Relaxed crystal structures

BiTeBr (P3m1), relaxed in PBE:
{"group": "P3m1", "cell": {"a": 4.347, "c": 7.223}, "sites": [["Bi", "1a", 0, 0, 0], ["Te", "1c", "2/3", "1/3", 0.7588], ["Br", "1b", "1/3", "2/3", 0.2562]]}

RhTeBr (P3m1), relaxed in PBE:
{"group": "P3m1", "cell": {"a": 3.791, "c": 7.109}, "sites": [["Rh", "1a", 0, 0, 0], ["Te", "1c", "2/3", "1/3", 0.805], ["Br", "1b", "1/3", "2/3", 0.2164]]}

RhTe6Br3 (R-3), relaxed in PBE:
{"group": "R-3", "cell": {"a": 15.261, "c": 5.112}, "sites": [["Rh", "3a", 0, 0, 0], ["Te", "18f", 0.1303, 0.1522, 0.3143], ["Br", "9d", 0.5, 0, 0.5]]}

RhTe6Br3 (R-3c), no spin, relaxed in PBE:
{"group": "R-3c", "cell": {"a": 14.426, "c": 10.354}, "sites": [["Rh", "6b", 0, 0, 0], ["Te", "36f", 0.1722, 0.0893, 0.1563], ["Br", "18e", 0.4107, 0, 0.25]]}

IrTe6Br3 (R-3c), relaxed in PBE:
{"group": "R-3c", "cell": {"a": 15.62, "c": 9.996}, "sites": [["Ir", "6a", 0, 0, 0.25], ["Te", "36f", 0.1629, 0.0898, 0.404], ["Br", "18e", 0.2582, 0, 0.25]]}

RhTeBr (F-43m), relaxed in PBE:
{"group": "F-43m", "cell": {"a": 11.069}, "sites": [["Rh", "16e", 0.6245, 0.6245, 0.6245], ["Te", "16e", 0.3915, 0.3915, 0.3915], ["Br", "16e", 0.8651, 0.8651, 0.8651]]}

IrTeBr (F-43m), relaxed in PBE:
{"group": "F-43m", "cell": {"a": 11.153}, "sites": [["Ir", "16e", 0.6236, 0.6236, 0.6236], ["Te", "16e", 0.3911, 0.3911, 0.3911], ["Br", "16e", 0.8619, 0.8619, 0.8619]]}

IrTeBr (P3m1), no spin, relaxed in PBE:
{"group": "P3m1", "cell": {"a": 3.845, "c": 7.15}, "sites": [["Ir", "1a", 0, 0, 0], ["Te", "1c", "2/3", "1/3", 0.8115], ["Br", "1b", "1/3", "2/3", 0.2122]]}

RhTe6Br3 (R-3c), relaxed in PBE:
{"group": "R-3c", "cell": {"a": 15.636, "c": 9.973}, "sites": [["Rh", "6a", 0, 0, 0.25], ["Te", "36f", 0.1628, 0.0898, 0.4048], ["Br", "18e", 0.2573, 0, 0.25]]}

RhTe6Br3 (R-3c), no spin, relaxed in PBE:
{"group": "R-3c", "cell": {"a": 16.657, "c": 9.956}, "sites": [["Rh", "6a", 0, 0, 0.25], ["Te", "36f", 0.153, 0.0841, 0.0955], ["Br", "18e", 0.2414, 0, 0.25]]}

CoTe6Br3 (R-3c), relaxed in PBE:
{"group": "R-3c", "cell": {"a": 15.603, "c": 9.843}, "sites": [["Co", "6a", 0, 0, 0.25], ["Te", "36f", 0.1584, 0.0901, 0.4], ["Br", "18e", 0.2558, 0, 0.25]]}
